Relaxed structures from a DFT study of an ordered monolayer of the thiol C18H38S (R-SH → RS* + H*, R = octadecyl, H* on a surface anion) on bare rutile TiO2(110)

They can include metastable forms, forms that only their symmetry keeps from distorting, and reference structures, such as a clean host or a free molecule. Many lattices were held, and may come from another functional. Learned potentials proposed many of the starting structures, and made any amorphous part.

A slab (36 C, 80 H, 26 O, 2 S and 12 Ti atoms), relaxed in rev-vdW-DF2 with the first 18 atoms held:
156
Lattice="4.7614 3.4867 0 -3.8299 5.23 0 0 0 54" pbc="T T F"
H -3.136 5.734 1
H -0.756 7.477 1
H -0.01 4.998 1.433
H 2.371 6.741 1.433
O -1.346 6.812 1.391
O 1.035 8.555 1.391
O -1.915 2.615 2.001
O 0.466 4.358 2.001
Ti 0 0 3.27
Ti 2.381 1.743 3.27
O 0.441 1.895 3.27
Ti -0.725 3.487 3.27
O 2.821 3.639 3.27
O -1.89 5.078 3.27
Ti 1.656 5.23 3.27
O 0.491 6.821 3.27
O -1.915 2.615 4.538
O 0.466 4.358 4.538
O -3.797 5.213 5.301
O -1.419 6.952 5.313
O 0.048 2.447 6.545
O 2.423 4.186 6.543
Ti -2.599 6.092 6.484
Ti 0.493 4.339 6.562
O -1.451 4.5 6.591
O 0.918 6.234 6.587
Ti -0.156 7.881 6.584
Ti -1.889 2.595 6.696
O 2.381 1.758 7.856
O 0.942 8.7 7.872
O -1.868 2.558 8.579
O 0.513 4.305 8.563
Ti -1.438 6.949 9.643
Ti -0.638 3.481 9.921
O -1.839 5.091 9.93
Ti 1.634 5.154 9.949
O 0.472 6.774 9.907
O 0.489 1.861 10
O 2.852 3.581 10.03
Ti 0.96 8.665 9.994
O 0.476 4.343 11.108
O -1.932 2.648 11.19
H -2.358 3.307 11.836
H -0.552 6.765 12.331
S -3.567 4.973 12.365
C -0.261 7.572 13.032
H 2.734 3.061 13.1
H -0.075 2.483 13.168
S -0.513 3.234 14.209
H 0.697 6.067 14.257
C 0.076 6.97 14.401
H 2.772 4.85 14.666
H -1.78 5.888 14.688
H 0.7 7.687 14.966
C -1.145 1.831 15.199
C -1.168 6.638 15.225
H -0.338 1.087 15.295
H 2.035 2.315 15.311
H -0.267 5.168 16.539
H 2.384 6.562 16.471
C -1.59 2.306 16.577
C -0.822 6.123 16.621
H 1.788 4.167 16.935
H -2.748 5.22 17.024
H -0.74 2.797 17.089
H -0.132 6.837 17.113
C 2.65 4.643 17.441
H 3.43 3.862 17.52
C -2.051 5.932 17.509
H 1.232 1.663 17.58
C 2.24 5.089 18.844
H 1.458 5.869 18.768
H -1.187 4.47 18.85
C -1.722 5.437 18.916
H 0.859 3.469 19.235
H 3.105 5.572 19.34
H 1.095 8.065 19.318
H -1.016 6.143 19.396
C 1.731 3.948 19.724
H 2.509 3.165 19.796
C -2.954 5.275 19.804
H 0.348 1.016 19.878
H -2.107 3.794 21.132
C 1.335 4.4 21.13
H 0.563 5.189 21.057
C -2.632 4.765 21.207
H -0.061 2.796 21.528
H 2.21 4.873 21.619
H 0.182 7.401 21.606
H -1.919 5.46 21.693
C 0.817 3.267 22.015
H 1.587 2.475 22.086
C 0.896 8.093 22.095
H 4.203 3.835 22.173
H -0.339 4.517 23.35
C 0.429 3.722 23.421
H 1.74 6.603 23.415
C 1.219 7.576 23.495
H -0.973 2.124 23.82
H 1.307 4.191 23.908
H -0.73 6.729 23.899
H -2.825 4.779 23.983
C -0.094 2.592 24.306
H 0.674 1.797 24.377
C -0.012 7.418 24.387
H 3.298 3.162 24.47
H -1.248 3.842 25.642
C -0.48 3.048 25.712
H 0.834 5.923 25.701
C 0.316 6.898 25.785
H 2.882 4.935 26.115
H 0.399 3.517 26.198
H -1.632 6.052 26.199
H 1.037 7.585 26.27
C -1 1.918 26.599
H -0.231 1.124 26.669
C -0.911 6.742 26.682
H 2.399 2.487 26.763
H -2.155 3.166 27.936
C -1.383 2.376 28.005
H -0.064 5.252 28.001
C -0.583 6.226 28.082
H 1.985 4.26 28.423
H -0.504 2.849 28.486
H -2.532 5.385 28.486
H 0.138 6.916 28.565
C 2.868 4.732 28.897
H 3.639 3.941 28.962
C -1.813 6.073 28.974
H 1.498 1.818 29.052
H 1.714 5.973 30.242
H -0.974 4.583 30.302
C 2.498 5.195 30.305
C -1.499 5.555 30.378
H 1.314 8.189 30.743
H -1.384 2.199 30.768
H 1.126 3.587 30.761
H -0.791 6.246 30.877
C 2.018 4.065 31.214
C -2.745 5.393 31.249
H 0.561 1.134 31.315
H 2.795 3.277 31.261
H -1.943 3.894 32.615
C 1.679 4.524 32.631
H 0.903 5.313 32.587
C -2.441 4.876 32.653
H 0.329 2.894 33.073
H 2.571 4.999 33.085
H -1.772 5.567 33.192
H -3.359 4.762 33.253
C 1.202 3.391 33.538
H 1.993 2.621 33.599
C 0.833 3.864 34.943
H 0.017 4.604 34.909
H 1.695 4.341 35.438
H 0.501 3.028 35.579

A slab (36 C, 80 H, 26 O, 2 S and 12 Ti atoms), relaxed in rev-vdW-DF2 with the first 18 atoms held:
156
Lattice="4.7614 3.4867 0 -3.8299 5.23 0 0 0 54" pbc="T T F"
H -3.136 5.734 1
H -0.756 7.477 1
H -0.01 4.998 1.433
H 2.371 6.741 1.433
O -1.346 6.812 1.391
O 1.035 8.555 1.391
O -1.915 2.615 2.001
O 0.466 4.358 2.001
Ti 0 0 3.27
Ti 2.381 1.743 3.27
O 0.441 1.895 3.27
Ti -0.725 3.487 3.27
O 2.821 3.639 3.27
O -1.89 5.078 3.27
Ti 1.656 5.23 3.27
O 0.491 6.821 3.27
O -1.915 2.615 4.538
O 0.466 4.358 4.538
O -3.819 5.231 5.317
O -1.44 6.97 5.304
Ti -2.64 6.097 6.489
O 0.032 2.456 6.58
Ti -1.915 2.617 6.566
O 2.425 4.208 6.576
O -1.467 4.509 6.562
O 0.919 6.256 6.56
Ti -0.32 7.797 6.58
Ti 0.468 4.358 6.701
O -3.797 5.204 7.859
O -1.427 6.977 7.876
O -1.925 2.643 8.564
O 0.456 4.391 8.58
Ti -3.808 5.234 9.647
O 0.427 1.858 9.937
Ti -0.779 3.465 9.939
O 2.876 3.663 9.907
Ti 1.712 5.278 9.941
Ti 2.392 1.767 9.978
O -1.9 5.088 9.997
O 0.496 6.854 10.028
O -1.894 2.604 11.108
O 0.525 4.294 11.195
H 0.982 3.606 11.795
H 3.859 3.703 12.314
S 2.149 1.982 12.358
C 3.596 2.896 13.025
H 0.61 7.416 13.083
H -0.973 4.776 13.38
H 2.51 4.298 14.262
C 3.275 3.511 14.391
S -0.442 4.022 14.377
H 4.189 4.024 14.75
H 1.885 1.996 15.012
H 2.088 6.75 14.955
C 2.794 2.483 15.414
C -1.937 3.936 15.426
H -2.377 4.943 15.499
H -0.284 6.907 15.514
H -1.056 2.439 16.717
H 1.706 3.857 16.682
C 2.459 3.053 16.791
C -1.559 3.42 16.811
H 3.356 3.524 17.24
H 1.039 1.496 17.258
H -0.823 4.107 17.269
H 1.259 6.071 17.263
C 1.924 1.969 17.73
C 1.983 6.772 17.724
H -1.149 6.396 17.824
H 1.467 7.749 17.79
H 0.767 3.25 19.036
C 1.537 2.46 19.123
H 2.854 5.317 19.069
C 2.33 6.29 19.131
H 0.146 0.856 19.537
H 2.413 2.939 19.604
H -1.713 3.51 19.594
H 0.387 5.449 19.566
C 1.016 1.34 20.025
C 1.105 6.152 20.033
H -2.04 5.784 20.114
H 0.581 7.126 20.091
H -0.17 2.589 21.334
C 0.611 1.81 21.422
H 1.969 4.703 21.388
C 1.433 5.67 21.445
H 3.998 3.677 21.834
H 1.478 2.301 21.908
H -0.504 4.802 21.853
H 2.137 6.382 21.921
C 0.102 0.683 22.32
C 0.199 5.512 22.332
H -2.945 5.134 22.408
H -0.337 6.479 22.392
H -1.089 1.927 23.629
C -0.305 1.151 23.717
H 1.065 4.061 23.682
C 0.521 5.024 23.743
H 3.089 3.014 24.131
H -1.412 4.139 24.139
H 0.561 1.646 24.202
H 1.218 5.737 24.227
C 3.953 3.51 24.617
C -0.715 4.851 24.625
H -1.258 5.814 24.689
H 0.908 7.964 24.706
H 2.759 4.752 25.925
H 0.152 3.394 25.969
C 3.544 3.978 26.013
C -0.393 4.356 26.034
H 2.181 2.35 26.421
H -2.325 3.468 26.427
H -0.353 0.988 26.499
H 0.303 5.068 26.52
C 3.042 2.847 26.91
C -1.628 4.18 26.914
H -2.172 5.142 26.98
H -0.001 7.304 26.998
H 1.839 4.08 28.219
H -0.764 2.72 28.257
C 2.628 3.309 28.307
C -1.306 3.683 28.322
H 1.271 1.672 28.698
H 1.523 6.285 28.723
H 3.488 3.806 28.797
H -0.607 4.394 28.807
C 2.129 2.17 29.195
C -2.54 3.511 29.205
H -3.083 4.474 29.266
H -0.911 6.63 29.279
H 0.917 3.385 30.516
C 1.707 2.614 30.595
C -2.213 3.022 30.615
H 3.075 5.537 30.552
H 0.352 0.971 30.955
H 0.615 5.644 31.047
H 2.563 3.105 31.099
H -1.499 3.726 31.086
C 1.206 1.459 31.463
H -1.832 5.921 31.532
C 1.32 6.361 31.512
H 0.784 7.329 31.562
H -0.035 2.622 32.829
C 0.788 1.891 32.867
H 2.205 4.935 32.879
C 1.652 5.893 32.929
H -0.282 5.018 33.333
H 1.629 2.365 33.401
H 2.343 6.619 33.402
H 0.448 1.035 33.473
C 0.421 5.722 33.818
H -0.114 6.687 33.884
H 1.27 4.247 35.18
C 0.761 5.223 35.221
H 1.433 5.927 35.738
H -0.142 5.105 35.84

A slab (36 C, 80 H, 26 O, 2 S and 12 Ti atoms), relaxed in rev-vdW-DF2 with the first 18 atoms held:
156
Lattice="-6.2106 3.4867 0 -4.7614 -3.4867 0 0 0 54" pbc="T T F"
H -10.278 0.504 1
H -7.898 2.247 1
H -7.152 -0.232 1.433
H -4.771 1.511 1.433
O -8.488 1.582 1.391
O -6.107 3.325 1.391
O -6.676 -0.872 2.001
O -4.296 0.872 2.001
Ti -2.381 -1.743 3.27
O -4.321 -1.591 3.27
O -9.032 -0.152 3.27
Ti -5.486 0 3.27
Ti 0 0 3.27
O -1.94 0.152 3.27
O -6.651 1.591 3.27
Ti -3.105 1.743 3.27
O -6.676 -0.872 4.538
O -4.296 0.872 4.538
O -8.557 1.728 5.303
O -6.182 3.469 5.309
O -2.337 0.703 6.545
Ti -7.35 2.618 6.471
O -4.715 -1.037 6.552
O -8.603 -0.735 6.578
Ti -9.664 0.931 6.615
Ti -4.282 0.877 6.556
O -6.211 1.013 6.586
Ti -6.642 -0.903 6.673
O -10.966 0.004 7.858
O -8.58 1.733 7.883
O -6.649 -0.928 8.569
O -4.247 0.848 8.555
Ti -6.198 3.477 9.645
Ti -5.413 -0.006 9.872
O -6.607 1.598 9.919
Ti -3.129 1.674 9.949
O -4.328 -1.645 9.961
O -9.054 -0.179 9.986
O -1.873 0.122 10.068
Ti -8.546 1.703 10.068
O -4.28 0.834 11.079
O -6.684 -0.829 11.196
H -7.131 -0.183 11.83
S -8.521 1.392 12.423
H -4.686 -0.037 12.749
H -1.806 0.216 12.898
H -6.536 2.703 12.868
C -1.369 -0.741 13.233
S -5.078 -0.033 14.043
H -3.229 1.529 14.065
H -4.781 2.388 14.149
C -4.231 1.509 14.522
C -1.417 -0.873 14.761
H -4.542 -2.959 15.047
H -2.473 -0.985 15.071
H -7.107 1.686 15.054
H -6.133 -2.242 15.164
C -0.796 0.349 15.449
C -4.142 1.519 16.041
H -7.281 -0.546 16.179
H -8.881 0.181 16.294
H -3.561 0.642 16.374
H -5.156 1.382 16.464
C -8.289 -0.696 16.61
C -0.727 0.281 16.979
H -3.882 -1.766 17.182
H -5.489 -1.061 17.291
H -6.345 2.89 17.293
H -1.742 0.114 17.39
C -4.892 -1.937 17.603
C -8.205 -0.749 18.132
H -6.587 0.666 18.339
H -7.616 -1.633 18.436
H -8.19 1.388 18.443
H -9.219 -0.913 18.547
C -7.602 0.505 18.752
C -4.802 -1.97 19.132
H -3.182 -0.543 19.327
H -4.209 -2.847 19.448
H -4.784 0.177 19.43
H -5.813 -2.13 19.555
C -4.195 -0.704 19.745
C -7.528 0.444 20.274
H -5.907 1.858 20.484
H -1.298 -0.904 20.585
H -6.942 -0.441 20.58
H -8.544 0.283 20.684
C -6.923 1.699 20.896
C -4.11 -0.739 21.273
H -2.485 0.678 21.477
H -3.523 -1.621 21.588
H -4.085 1.406 21.579
H -5.123 -0.895 21.692
C -3.5 0.521 21.891
C -6.848 1.646 22.42
H -9.984 -0.431 22.626
H -0.611 0.3 22.725
H -6.266 0.76 22.73
H -7.865 1.49 22.83
C -6.239 2.901 23.039
C -3.42 0.478 23.419
H -6.551 -1.598 23.631
H -8.149 -0.865 23.728
H -2.837 -0.407 23.732
H -4.435 0.325 23.834
C -7.568 -1.752 24.041
C -6.164 2.852 24.563
H -9.297 0.772 24.773
H -4.684 -1.98 24.867
H -5.583 1.966 24.874
H -7.181 2.697 24.973
C -4.104 -2.867 25.183
C -7.494 -1.798 25.568
H -5.862 -0.391 25.781
H -7.458 0.345 25.875
H -2.153 0.802 25.883
H -3.749 1.538 25.98
C -6.88 -0.543 26.19
C -4.034 -2.915 26.708
H -2.399 -1.517 26.925
H -3.992 -0.774 27.015
H -9.669 -0.318 27.022
H -5.053 -3.064 27.116
C -3.418 -1.663 27.332
C -6.807 -0.586 27.717
H -5.168 0.811 27.92
H -6.233 -1.475 28.034
H -6.76 1.557 28.009
H -7.826 -0.729 28.127
C -6.187 0.668 28.331
C -3.352 -1.711 28.858
H -1.709 -0.324 29.079
H -3.298 0.429 29.156
H -8.991 0.884 29.173
H -4.372 -1.856 29.263
C -2.731 -0.462 29.482
C -6.114 0.638 29.857
H -4.468 2.025 30.051
H -6.054 2.781 30.116
H -5.541 -0.249 30.183
H -7.131 0.502 30.272
C -5.489 1.897 30.457
C -2.671 -0.493 31.011
H -5.755 -2.633 31.215
H -7.326 -1.837 31.26
H -2.121 -1.394 31.339
H -3.695 -0.609 31.416
C -2.021 0.755 31.613
C -5.435 1.876 31.983
H -4.843 1.023 32.347
H -6.444 1.779 32.413
H -4.983 2.796 32.39
C -1.974 0.758 33.14
H -6.264 -1.81 33.524
H -1.397 -0.097 33.526
H -2.985 0.698 33.573

A slab (4 H, 26 O and 12 Ti atoms), relaxed in rev-vdW-DF2 with the first 18 atoms held:
42
Lattice="4.7614 3.4867 0 -3.8299 5.23 0 0 0 54" pbc="T T F"
H -3.136 5.734 1
H -0.756 7.477 1
H -0.01 4.998 1.433
H 2.371 6.741 1.433
O -1.346 6.812 1.391
O 1.035 8.555 1.391
O -1.915 2.615 2.001
O 0.466 4.358 2.001
Ti 0 0 3.27
Ti 2.381 1.743 3.27
O 0.441 1.895 3.27
Ti -0.725 3.487 3.27
O 2.821 3.639 3.27
O -1.89 5.078 3.27
Ti 1.656 5.23 3.27
O 0.491 6.821 3.27
O -1.915 2.615 4.538
O 0.466 4.358 4.538
O -3.81 5.221 5.327
O -1.429 6.964 5.327
Ti -2.615 6.09 6.5
Ti -0.235 7.833 6.495
O 0.052 2.438 6.584
O 2.432 4.181 6.584
O -1.471 4.518 6.592
O 0.909 6.261 6.591
Ti -1.898 2.6 6.726
Ti 0.482 4.345 6.726
O -3.816 5.226 7.89
O -1.436 6.97 7.89
O -1.896 2.602 8.583
O 0.484 4.346 8.582
Ti -3.812 5.22 9.698
Ti -1.435 6.969 9.698
O 0.485 1.849 10.034
O 2.866 3.593 10.035
O -1.901 5.108 10.028
O 0.479 6.852 10.029
Ti -0.708 3.479 10.084
Ti 1.673 5.221 10.084
O -1.901 2.61 11.163
O 0.48 4.353 11.163

A slab (36 C, 82 H, 39 O, 2 S and 18 Ti atoms), relaxed in rev-vdW-DF2 with the first 27 atoms held:
177
Lattice="-8.5913 1.7433 0 1.4492 -6.9734 0 0 0 54" pbc="T T F"
H -6.449 -4.726 1
H -4.068 -2.983 1
H -1.687 -1.239 1
H -3.322 -5.462 1.433
H -0.941 -3.719 1.433
O -4.658 -3.648 1.391
O -2.277 -1.905 1.391
H -7.152 -0.232 1.433
O -8.488 1.582 1.391
O -0.466 -4.358 2.001
O -6.676 -0.872 2.001
O -4.296 0.872 2.001
O -5.202 -5.382 3.27
Ti -1.656 -5.23 3.27
O -2.821 -3.639 3.27
Ti -4.761 -3.487 3.27
Ti 0.725 -3.487 3.27
O -6.701 -3.335 3.27
O -0.441 -1.895 3.27
Ti -2.381 -1.743 3.27
O -4.321 -1.591 3.27
Ti -5.486 0 3.27
Ti 0 0 3.27
O -1.94 0.152 3.27
O -0.466 -4.358 4.538
O -6.676 -0.872 4.538
O -4.296 0.872 4.538
O -7.111 -5.212 5.314
O -4.762 -3.498 5.322
O -2.375 -1.75 5.297
Ti -1.156 -0.869 6.411
Ti -3.614 -2.657 6.532
O -0.023 -2.462 6.543
O -0.893 -6.265 6.568
Ti -0.457 -4.365 6.61
O -2.395 -4.206 6.554
O -7.106 -2.775 6.583
O -4.72 -1.028 6.57
Ti -4.288 0.865 6.603
O -6.229 1.026 6.557
Ti -5.911 -4.33 6.653
Ti -6.675 -0.861 6.687
O -2.347 -1.748 7.82
O -4.738 -3.488 7.885
O -8.571 1.712 7.902
O -0.452 -4.341 8.545
O -2.883 -6.087 8.551
O -6.705 -0.821 8.571
Ti -2.377 -1.747 9.595
Ti 1.439 -6.968 9.764
O -2.799 -3.607 9.892
Ti 0.658 -3.528 9.911
O -6.702 -3.344 9.935
O -4.294 -1.576 9.896
Ti -5.424 0.078 9.915
O -1.951 0.124 9.875
Ti -1.661 -5.215 9.988
O -0.47 -1.879 9.997
O -5.228 -5.349 10.094
Ti -4.748 -3.45 10.062
O -0.449 -4.374 11.106
O -4.275 0.854 11.108
O -6.647 -0.915 11.192
H -6.195 -1.542 11.823
H -0.334 -6.578 12.388
S -4.519 -2.914 12.382
H -0.872 -2.301 12.452
S 0.975 -6.868 12.573
H -4.699 -5.3 12.669
H -2.321 -4.647 13.274
C -4.477 -4.465 13.35
C -0.709 -1.586 13.274
H -7.181 -0.176 13.462
H 0.246 -4.113 13.908
H -1.621 -1.546 13.891
C -3.129 -4.694 14.026
H -4.723 0.127 13.961
H -5.284 -4.408 14.097
C -8.079 -0.227 14.1
C 0.412 -3.37 14.71
C -4.571 0.917 14.723
H -0.971 -6.304 14.825
H -2.936 -3.886 14.758
H -6.05 -1.983 14.799
H -7.934 0.517 14.906
H -0.47 -3.425 15.376
H -3.52 -1.531 15.431
H -5.436 0.853 15.412
H -7.195 -4.129 15.477
C -6.913 -1.986 15.493
C -3.293 0.619 15.503
C -6.981 -3.331 16.214
H -6.705 -1.188 16.235
C -3.338 -0.745 16.192
H -1.678 -5.565 16.262
H -4.839 -3.659 16.275
H -1.2 -1.066 16.3
H 0.755 -5.076 16.917
H -4.213 -0.781 16.87
C -5.696 -3.665 16.976
H -2.345 -3.225 16.966
C -2.073 -1.077 16.98
H -7.412 1.16 16.978
H -3.605 -5.344 17.741
C -5.744 -5.007 17.706
H -5.485 -2.859 17.706
C -2.138 -2.422 17.701
H -1.881 -0.274 17.72
H -0.003 -2.759 17.772
H -6.593 -5.01 18.416
H -3.001 -2.425 18.396
H -6.179 -0.518 18.449
C -4.453 -5.345 18.453
H -1.143 -4.902 18.474
C -0.862 -2.757 18.47
H -4.231 -4.541 19.183
C -0.924 -4.097 19.202
H -0.651 -1.95 19.2
H -3.818 -0.063 19.216
C -5.955 0.284 19.18
H -7.378 -2.69 19.251
H -1.777 -4.092 19.907
H -4.942 -2.207 19.926
C -4.666 -0.06 19.927
H -6.803 0.285 19.892
H 0.089 -6.582 19.952
C 0.36 -4.435 19.957
C 0.304 -5.778 20.684
H -6.148 -4.367 20.741
H 0.577 -3.631 20.689
H -2.585 -1.742 20.714
C -4.724 -1.402 20.656
H -4.441 0.743 20.656
H -0.551 -5.78 21.387
C -7.005 -4.37 21.443
H -3.703 -3.89 21.41
C -3.441 -1.742 21.416
H -5.578 -1.401 21.361
H -0.121 -1.288 21.435
C -3.501 -3.085 22.144
H -3.227 -0.938 22.147
H -6.793 -3.566 22.175
H -1.361 -3.406 22.232
C 0.079 -0.483 22.17
H -6.373 0.939 22.256
H -4.366 -3.089 22.835
H -2.48 -5.567 22.893
C -2.228 -3.419 22.922
H -7.497 -1.219 22.922
H -0.786 -0.49 22.86
C -7.238 0.928 22.946
C -2.287 -4.769 23.637
H -5.59 -5.245 23.686
H -0.147 -5.081 23.739
H -2.03 -2.62 23.663
C -7.298 -0.421 23.664
H -5.159 -0.739 23.754
H -3.156 -4.783 24.322
C -1.018 -5.106 24.421
H -6.29 -2.903 24.384
H 0.427 -2.174 24.353
C -6.026 -0.76 24.441
H -2.723 -0.276 24.361
C -6.087 -2.12 25.139
C -2.527 0.507 25.117
H 1.075 -6.819 25.231
H -0.833 -4.315 25.175
H -3.934 -2.476 25.24
H -5.835 0.03 25.193
H -6.952 -2.137 25.827
H -3.395 0.487 25.8
C -4.813 -2.47 25.906
C -1.256 0.16 25.893
H -4.885 -3.465 26.375
H -1.33 -0.834 26.363
H 0.385 -6.077 26.691
H -4.615 -1.736 26.705

A slab (36 C, 82 H, 39 O, 2 S and 18 Ti atoms), relaxed in rev-vdW-DF2 with the first 27 atoms held:
177
Lattice="-8.5913 1.7433 0 1.4492 -6.9734 0 0 0 54" pbc="T T F"
H -6.449 -4.726 1
H -4.068 -2.983 1
H -1.687 -1.239 1
H -3.322 -5.462 1.433
H -0.941 -3.719 1.433
O -4.658 -3.648 1.391
O -2.277 -1.905 1.391
H -7.152 -0.232 1.433
O -8.488 1.582 1.391
O -0.466 -4.358 2.001
O -6.676 -0.872 2.001
O -4.296 0.872 2.001
O -5.202 -5.382 3.27
Ti -1.656 -5.23 3.27
O -2.821 -3.639 3.27
Ti -4.761 -3.487 3.27
Ti 0.725 -3.487 3.27
O -6.701 -3.335 3.27
O -0.441 -1.895 3.27
Ti -2.381 -1.743 3.27
O -4.321 -1.591 3.27
Ti -5.486 0 3.27
Ti 0 0 3.27
O -1.94 0.152 3.27
O -0.466 -4.358 4.538
O -6.676 -0.872 4.538
O -4.296 0.872 4.538
O -4.716 -3.495 5.309
O -2.364 -1.774 5.319
O -8.566 1.712 5.296
Ti -5.912 -4.376 6.399
O -0.878 -6.266 6.535
O -7.096 -2.79 6.533
O -4.718 -1.046 6.548
Ti -0.442 -4.385 6.6
O -2.389 -4.22 6.592
Ti -3.509 -2.592 6.642
O -0.001 -2.474 6.583
Ti -6.653 -0.898 6.605
Ti -1.229 -0.937 6.56
O -6.222 1.012 6.589
Ti -4.276 0.861 6.68
O -7.139 -5.202 7.832
O -4.756 -3.501 7.894
O -2.36 -1.74 7.874
O -6.62 -0.942 8.546
O -0.431 -4.409 8.56
O -4.235 0.826 8.568
Ti -8.563 1.707 9.608
Ti -4.735 -3.534 9.728
O -5.2 -5.419 9.88
Ti -1.542 -5.202 9.905
O -0.392 -1.885 9.897
Ti -5.505 -0.106 9.88
O -2.81 -3.662 10.018
O -6.655 -3.407 10.027
Ti -7.836 -1.761 10.015
O -4.299 -1.655 10.005
O -1.885 0.101 10.048
Ti -2.336 -1.77 10.2
O -0.442 -4.382 11.116
O -6.671 -0.824 11.09
O -4.266 0.835 11.185
H -3.172 -5.581 11.908
H -0.476 -6.487 12.488
S -2.218 -1.932 12.527
H -6.786 -2.719 12.637
H -5.812 -4.993 12.668
S -4.821 -4.063 12.706
H -5.299 -1.775 12.798
C -5.85 -2.636 13.205
C -1.962 -0.274 13.281
H -0.982 -0.3 13.791
H -4.05 -0.098 13.774
H -1.621 -4.779 14.038
H 0.609 -3.119 14.292
H -6.547 -0.346 14.318
C -3.075 0.035 14.279
C -6.133 -2.438 14.684
C -7.031 -1.201 14.832
C -1.552 -5.523 14.857
H -6.637 -3.327 15.109
H -3.048 -0.706 15.1
H -5.19 -2.3 15.242
H -0.568 -5.363 15.339
H -3.644 -5.495 15.397
H -2.834 -3.143 15.614
H -7.765 1.259 15.832
C -2.667 -5.28 15.875
H -0.6 -1.54 15.872
C -7.324 -0.81 16.278
C -2.698 -3.863 16.445
C -8.231 0.416 16.383
H -2.565 -6.006 16.706
H -7.796 -1.662 16.806
H -6.371 -0.608 16.806
H -1.718 -3.625 16.903
H -4.781 -3.931 17.033
H -4.012 -1.531 17.226
H 1.079 -5.801 17.387
H -1.789 0.112 17.429
C -3.803 -3.67 17.485
C 0.086 -0.897 17.823
C 0.623 -6.65 17.935
C -3.871 -2.254 18.055
H -3.653 -4.389 18.315
H -7.544 1.061 18.329
H -0.369 -1.744 18.376
H -2.898 -1.997 18.518
H -5.96 -2.33 18.619
H -5.198 0.071 18.8
H -1.518 -5.216 19.004
H -0.101 -4.156 18.965
C -4.988 -2.064 19.081
C 0.356 -6.23 19.38
C -0.554 -5.01 19.508
C -5.064 -0.643 19.637
H -7.271 -4.278 19.883
H -4.844 -2.777 19.917
H -1.546 -0.108 19.929
H -4.096 -0.381 20.109
H -7.158 -0.711 20.181
H -4.953 -5.284 20.361
H -2.691 -3.587 20.592
H -1.273 -2.527 20.558
C -6.19 -0.445 20.651
C -0.817 -4.603 20.958
C -1.726 -3.384 21.097
C -6.267 0.979 21.201
H -1.268 -5.459 21.5
H 0.149 -4.399 21.461
H -6.055 -1.155 21.492
H -3.849 -5.73 21.67
H -8.361 0.92 21.75
H -6.163 -3.66 21.943
H -2.443 -0.909 22.143
H -3.861 -1.967 22.177
C -7.391 1.178 22.218
C -1.989 -2.984 22.549
C -2.898 -1.763 22.684
C -6.009 -4.374 22.776
H -2.444 -3.84 23.086
H -1.025 -2.782 23.054
H -7.256 0.463 23.054
H -5.031 -4.112 23.225
H 0.5 -6.167 23.362
H -7.298 -2.04 23.56
H -5.036 -0.346 23.718
H -3.623 0.717 23.705
C -7.112 -4.179 23.817
C -3.169 -1.353 24.132
C -4.085 -0.134 24.244
C -7.158 -2.763 24.389
H -6.97 -4.903 24.644
H -2.21 -1.142 24.642
H -3.625 -2.204 24.675
H -6.176 -2.519 24.841
H -0.647 -4.564 24.98
H 0.112 -2.174 25.122
H -4.782 -5.675 25.185
H -3.368 -4.618 25.229
C 0.331 -4.3 25.428
C -4.391 0.289 25.681
C -3.857 -5.462 25.752
C 0.268 -2.871 25.967
H -4.862 -0.557 26.22
H -3.445 0.502 26.215
H 0.483 -5.006 26.269
H -7.342 -0.861 26.403
H -1.822 -2.91 26.589
C -0.832 -2.668 27.008
C -4.216 -5.043 27.176
H -4.859 -4.147 27.184
H -0.867 -1.626 27.365
H -6.207 1.126 27.701
H -3.312 -4.813 27.763
H -0.672 -3.318 27.884
